Relaxed structures: Pmn21 Cu3PSe4(110) on P4/mmm K2PdCl4(111)

2 cells of Cu3PSe4(110) on 2 of K2PdCl4(111), with [1-10] along [1-10]; the film is strained by +0.3% and −2.1% in the plane and +1.2% along its normal. The learned potential PET-MAD placed the film on the substrate, for up to three pairs of terminations. DFT then relaxed up to 6 Å on each side of the interface, with the rest of the substrate held and the rest of the film rigid, and the same atoms of each slab alone.

The interface (48 Cl, 60 Cu, 24 K, 20 P, 12 Pd and 80 Se atoms), relaxed in r2SCAN+rVV10:
244
Lattice="6.0781 7.8215 0 -10.0648 7.8215 0 0 0 57.6" pbc="T T F"
Cl -3.565 9.039 6.766
Cl 4.507 9.039 6.766
Cl 1.327 1.905 8.15
K -1.139 3.882 8.231
Cl -3.518 6.061 8.16
Cl 4.553 6.061 8.16
Pd -2.113 7.912 8.166
Pd 5.958 7.912 8.166
K -6.036 7.962 8.229
K 2.035 7.962 8.229
Cl -0.667 9.726 8.15
K -3.133 11.703 8.231
Cl -8.674 6.741 9.502
Cl -0.602 6.741 9.502
Cl -5.534 10.571 9.899
Cl 2.537 10.571 9.899
Pd -2.099 1.633 11.33
Cl -0.672 3.462 11.324
K -3.073 5.561 11.309
Cl -5.514 7.62 11.326
Cl 2.558 7.62 11.326
K -8.143 9.424 11.303
K -0.071 9.424 11.303
Pd -4.093 9.455 11.33
Cl -2.666 11.284 11.324
K -5.066 13.382 11.309
Cl -0.671 0.521 12.777
Cl -2.664 8.343 12.777
Cl -5.505 4.278 12.98
Cl 2.566 4.278 12.98
Pd -4.085 3.174 14.437
K -0.049 3.174 14.437
Cl -2.664 5.002 14.437
K -5.082 7.085 14.437
K 2.99 7.085 14.437
Cl -7.499 9.168 14.437
Cl 0.573 9.168 14.437
Pd -6.078 10.996 14.437
K -2.042 10.996 14.437
Cl -4.658 12.824 14.437
Cl -2.664 2.07 15.894
Cl -4.658 9.892 15.894
Cl -7.499 5.827 16.097
Cl 0.573 5.827 16.097
Cl 0.573 2.895 17.554
Pd -6.078 4.723 17.554
K -2.042 4.723 17.554
Pd 1.993 4.723 17.554
Cl -4.658 6.551 17.554
Cl 3.414 6.551 17.554
K -7.075 8.634 17.554
K 0.997 8.634 17.554
Cl -1.421 10.717 17.554
K -4.036 12.545 17.554
Cl -4.658 3.619 19.011
Cl -6.651 11.441 19.011
Cl -9.492 7.376 19.214
Cl -1.421 7.376 19.214
K 0.939 2.375 20.61
Cl -1.429 4.453 20.68
K -4.014 6.261 20.686
Pd -0.013 6.282 20.682
K 4.013 6.322 20.665
Cl -6.63 8.087 20.664
Cl 1.396 8.117 20.699
K -0.984 10.169 20.694
Cl -3.417 12.256 20.667
Pd -1.974 14.077 20.658
Cl 1.403 5.181 22.141
Cl -0.518 12.942 22.065
Cl -3.355 8.901 22.425
Cl 4.376 9.116 22.393
Pd -0.069 0.1 23.541
Cl 1.406 1.902 23.563
Cl 4.583 6.082 23.731
K -3.046 11.711 23.726
K -0.979 3.929 23.841
Cl -3.399 5.937 23.836
K 1.912 7.769 23.847
K -5.908 7.9 23.772
Pd -1.974 7.756 23.919
Cl -0.606 9.646 23.97
Cl -8.476 6.7 24.523
Cl -0.563 6.548 25.36
Se -1.095 1.371 26.397
Se -6.083 5.26 26.374
Cu -2.109 14.064 26.837
Se 0.972 9.23 26.948
Se -4.204 12.943 26.943
Cu -3.019 2.436 27.197
Cu 4.64 7.067 27.297
Cu -0.443 11.021 27.346
Se 1.066 3.991 27.53
Cu -0.705 5.573 27.483
Se -4.005 7.896 27.586
Se -7.957 8.36 27.87
P 0.306 1.971 28.047
Se -2.796 4.582 28.017
P -4.719 5.838 28.046
Cu -5.822 9.096 28.338
Se 2.95 6.846 28.87
Se -2.116 10.71 28.89
P 1.217 8.312 28.964
P -3.862 12.166 28.992
Se -0.641 7.083 29.336
Cu 2.354 4.622 29.411
Cu -2.571 8.443 29.406
Se -5.771 11.069 29.505
Cu -7.597 7.203 29.916
Cu -2.597 3.248 29.974
Se -0.702 1.838 30.104
Se -5.743 5.739 30.097
Cu 4.604 7.393 30.496
Se 1.474 9.901 30.539
Cu -0.456 11.309 30.491
Se -3.534 13.803 30.505
Cu -0.501 6.092 31.509
Se -3.594 8.561 31.542
Se 1.4 4.667 31.564
Cu -5.505 9.945 31.577
Cu 0.785 2.421 31.869
Se -2.458 4.777 31.883
Cu -4.248 6.332 31.869
Se -7.491 8.687 31.883
Cu 1.717 8.784 32.602
Cu -3.315 12.694 32.602
Se 3.605 7.341 32.734
Se -1.428 11.252 32.734
P 2.9 5.229 33.146
P -2.132 9.14 33.146
Se -0.337 7.751 33.185
Se -5.37 11.662 33.185
Se -0.474 2.388 33.878
P -2.257 3.788 33.929
Se -5.506 6.299 33.878
P -7.29 7.698 33.929
Se 1.937 10.415 34.335
Se -3.096 14.325 34.335
Cu 5.115 7.98 34.478
Cu 0.083 11.891 34.478
Se 1.891 5.173 35.188
Cu -0.046 6.537 35.196
Se -3.142 9.084 35.188
Cu -5.079 10.448 35.196
Se -2.067 5.346 35.543
Se -7.1 9.257 35.543
Cu 1.097 2.93 35.585
Cu -3.936 6.841 35.585
Cu 2.13 9.465 36.549
Cu -2.902 13.375 36.549
Se 4.05 8.033 36.6
Se -0.983 11.943 36.6
Cu 3.4 5.787 36.939
Cu -1.632 9.698 36.939
Se 0.157 8.143 36.953
Se -4.875 12.053 36.953
Cu -1.745 4.328 37.672
Cu -6.777 8.239 37.672
Se 0.143 2.886 37.804
Se -4.89 6.796 37.804
P -0.562 0.774 38.216
P -5.595 4.685 38.216
Se -3.8 3.296 38.255
Se -8.832 7.207 38.255
Se 2.142 5.755 38.948
Se -2.89 9.665 38.948
P 0.359 7.154 38.999
P -4.674 11.065 38.999
Se -1.526 5.959 39.405
Se -6.558 9.87 39.405
Cu 1.653 3.525 39.548
Cu -3.38 7.435 39.548
Se 4.507 8.539 40.258
Cu 2.57 9.903 40.266
Se -0.526 12.45 40.258
Cu -2.463 13.814 40.266
Se 0.549 8.713 40.613
Se -4.484 12.623 40.613
Cu 3.712 6.296 40.655
Cu -1.32 10.207 40.655
Cu -1.332 5.009 41.618
Cu -6.365 8.92 41.618
Se 0.587 3.577 41.67
Se -4.445 7.488 41.67
Cu -0.062 1.332 42.009
Se -3.305 3.687 42.023
Cu -5.094 5.242 42.009
Se -8.337 7.598 42.023
Cu 0.871 7.695 42.742
Cu -4.161 11.605 42.742
Se 2.758 6.252 42.874
Se -2.274 10.163 42.874
P 2.054 4.14 43.286
Se -1.184 6.662 43.325
P -2.979 8.051 43.286
Se -6.216 10.573 43.325
Se -1.32 1.299 44.018
Se -6.352 5.21 44.018
P -3.104 2.699 44.069
P -8.136 6.609 44.069
Se 1.09 9.325 44.475
Se -3.942 13.236 44.475
Cu 4.269 6.891 44.618
Cu -0.764 10.802 44.618
Se 1.044 4.084 45.328
Cu -0.893 5.448 45.336
Se -3.988 7.995 45.328
Cu -5.925 9.358 45.336
Cu 0.296 1.852 45.676
Se -2.914 4.257 45.683
Cu -4.736 5.763 45.676
Se -7.946 8.168 45.683
Se 3.117 6.766 46.712
Cu 1.277 8.303 46.72
Se -1.916 10.676 46.712
Cu -3.755 12.213 46.72
Se -0.711 6.999 47.144
Se -5.744 10.91 47.144
Cu 2.428 4.529 47.385
Cu -2.605 8.44 47.385
Se -0.93 1.788 47.718
Se -5.963 5.699 47.718
Cu -2.656 3.44 47.865
Cu -7.688 7.351 47.865
P 4.595 7.487 48.259
Se 1.415 10.097 48.294
P -0.437 11.398 48.259
Se -3.618 14.008 48.294
Cu 1.115 2.268 48.647
Cu -3.917 6.178 48.647
P -0.522 6.002 49.202
P -5.554 9.912 49.202
Se 1.177 4.486 49.443
Se -3.856 8.396 49.443
Se -2.358 4.848 49.704
Se -7.391 8.759 49.704
Cu 1.578 8.327 49.782
Cu -3.454 12.238 49.782
Cu 3.287 5.286 50.016
Cu -1.745 9.197 50.016
Se 3.723 7.572 50.301
Se -1.31 11.482 50.301
Se -0.334 7.51 50.836
Se -5.366 11.421 50.836

The strained slab of Pmn21 Cu3PSe4(110) alone (60 Cu, 20 P and 80 Se atoms), relaxed in r2SCAN+rVV10:
160
Lattice="6.0781 7.8215 0 -10.0648 7.8215 0 0 0 38.4" pbc="T T F"
Se -1.087 1.317 6.972
Se -6.118 5.228 6.971
Se 0.928 9.129 7.497
Se -4.105 13.037 7.496
Cu 3.031 10.141 7.754
Cu -2.002 14.048 7.751
Cu 4.644 7.066 7.981
Cu -0.389 10.978 7.981
Se 0.985 3.961 8.151
Se -4.047 7.874 8.151
Se -2.835 4.534 8.383
Se -7.869 8.44 8.383
P 0.298 1.9 8.626
P -4.734 5.812 8.625
Cu -0.716 5.141 9.17
Cu -5.751 9.056 9.16
Se 2.925 6.826 9.502
P 1.208 8.311 9.548
Se -2.107 10.737 9.502
P -3.825 12.221 9.548
Cu 2.271 4.61 9.996
Cu -2.759 8.521 9.997
Se -0.728 7.251 10.062
Se -5.761 11.161 10.063
Cu -2.529 3.315 10.422
Cu -7.562 7.224 10.423
Se -0.702 1.819 10.692
Se -5.734 5.73 10.692
Cu 4.616 7.381 11.087
Se 1.544 9.924 11.095
Cu -0.416 11.292 11.087
Se -3.49 13.834 11.095
Cu -0.505 6.068 12.108
Cu -5.537 9.979 12.109
Se 1.393 4.654 12.169
Se -3.639 8.565 12.169
Cu 0.79 2.412 12.454
Se -2.453 4.768 12.467
Cu -4.243 6.323 12.454
Se -7.486 8.678 12.467
Cu 1.723 8.775 13.187
Cu -3.31 12.686 13.187
Se 3.61 7.332 13.319
Se -1.422 11.243 13.319
P 2.905 5.22 13.731
P -2.127 9.131 13.731
Se -0.332 7.742 13.77
Se -5.364 11.653 13.77
Se -0.468 2.38 14.463
P -2.252 3.779 14.514
Se -5.501 6.29 14.463
P -7.285 7.69 14.514
Se 1.942 10.406 14.92
Se -3.09 14.317 14.92
Cu 5.12 7.971 15.062
Cu 0.088 11.882 15.062
Se 1.896 5.165 15.773
Cu -0.041 6.528 15.781
Se -3.136 9.075 15.773
Cu -5.074 10.439 15.781
Se -2.062 5.338 16.128
Se -7.094 9.248 16.128
Cu 1.102 2.921 16.169
Cu -3.931 6.832 16.169
Cu 2.135 9.456 17.133
Cu -2.897 13.367 17.133
Se 4.055 8.024 17.185
Se -0.978 11.935 17.185
Cu 3.406 5.778 17.524
Se 0.163 8.134 17.538
Cu -1.627 9.689 17.524
Se -4.87 12.045 17.538
Cu -1.74 4.32 18.257
Cu -6.772 8.23 18.257
Se 0.148 2.877 18.389
Se -4.885 6.788 18.389
P -0.557 0.765 18.801
Se -3.794 3.287 18.84
P -5.59 4.676 18.801
Se -8.827 7.198 18.84
Se 2.147 5.746 19.533
Se -2.885 9.657 19.533
P 0.364 7.145 19.584
P -4.669 11.056 19.584
Se -1.52 5.951 19.99
Se -6.553 9.861 19.99
Cu 1.658 3.516 20.132
Cu -3.374 7.427 20.132
Se 4.512 8.531 20.843
Se -0.52 12.441 20.843
Cu 2.575 9.894 20.851
Cu -2.458 13.805 20.851
Cu 3.718 6.287 21.239
Se 0.554 8.704 21.198
Cu -1.315 10.198 21.239
Se -4.479 12.614 21.198
Cu -1.327 5.001 22.203
Cu -6.36 8.911 22.203
Se 0.592 3.569 22.255
Se -4.44 7.479 22.255
Cu -0.057 1.323 22.594
Se -3.3 3.679 22.607
Cu -5.089 5.234 22.594
Se -8.332 7.589 22.607
Cu 0.876 7.686 23.327
Cu -4.156 11.597 23.327
Se 2.764 6.243 23.459
Se -2.269 10.154 23.459
P 2.059 4.131 23.871
Se -1.178 6.653 23.91
P -2.974 8.042 23.871
Se -6.211 10.564 23.91
Se -1.315 1.29 24.603
Se -6.347 5.201 24.603
P -3.099 2.69 24.654
P -8.131 6.6 24.654
Se 1.096 9.317 25.06
Se -3.937 13.227 25.06
Cu 4.274 6.882 25.202
Cu -0.758 10.793 25.202
Se 1.05 4.075 25.913
Cu -0.887 5.439 25.921
Se -3.983 7.986 25.913
Cu -5.92 9.35 25.921
Cu 0.302 1.843 26.261
Se -2.909 4.248 26.268
Cu -4.731 5.754 26.261
Se -7.941 8.159 26.268
Se 3.122 6.757 27.297
Cu 1.282 8.294 27.305
Se -1.91 10.668 27.297
Cu -3.75 12.205 27.305
Se -0.706 6.99 27.729
Se -5.739 10.901 27.729
Cu 2.433 4.521 27.97
Cu -2.6 8.431 27.97
Se -0.925 1.78 28.303
Se -5.958 5.691 28.303
Cu -2.65 3.432 28.45
Cu -7.683 7.342 28.45
P 4.601 7.478 28.844
P -0.432 11.389 28.844
Se 1.42 10.088 28.878
Se -3.613 13.999 28.878
Cu 1.121 2.259 29.232
Cu -3.912 6.17 29.232
P -0.516 5.993 29.787
P -5.549 9.904 29.787
Se 1.182 4.477 30.028
Se -3.85 8.388 30.028
Se -2.353 4.84 30.289
Se -7.385 8.75 30.289
Cu 1.583 8.318 30.367
Cu -3.449 12.229 30.367
Cu 3.293 5.278 30.601
Cu -1.74 9.188 30.601
Se 3.728 7.563 30.886
Se -1.305 11.474 30.886
Se -0.328 7.502 31.42
Se -5.361 11.412 31.42
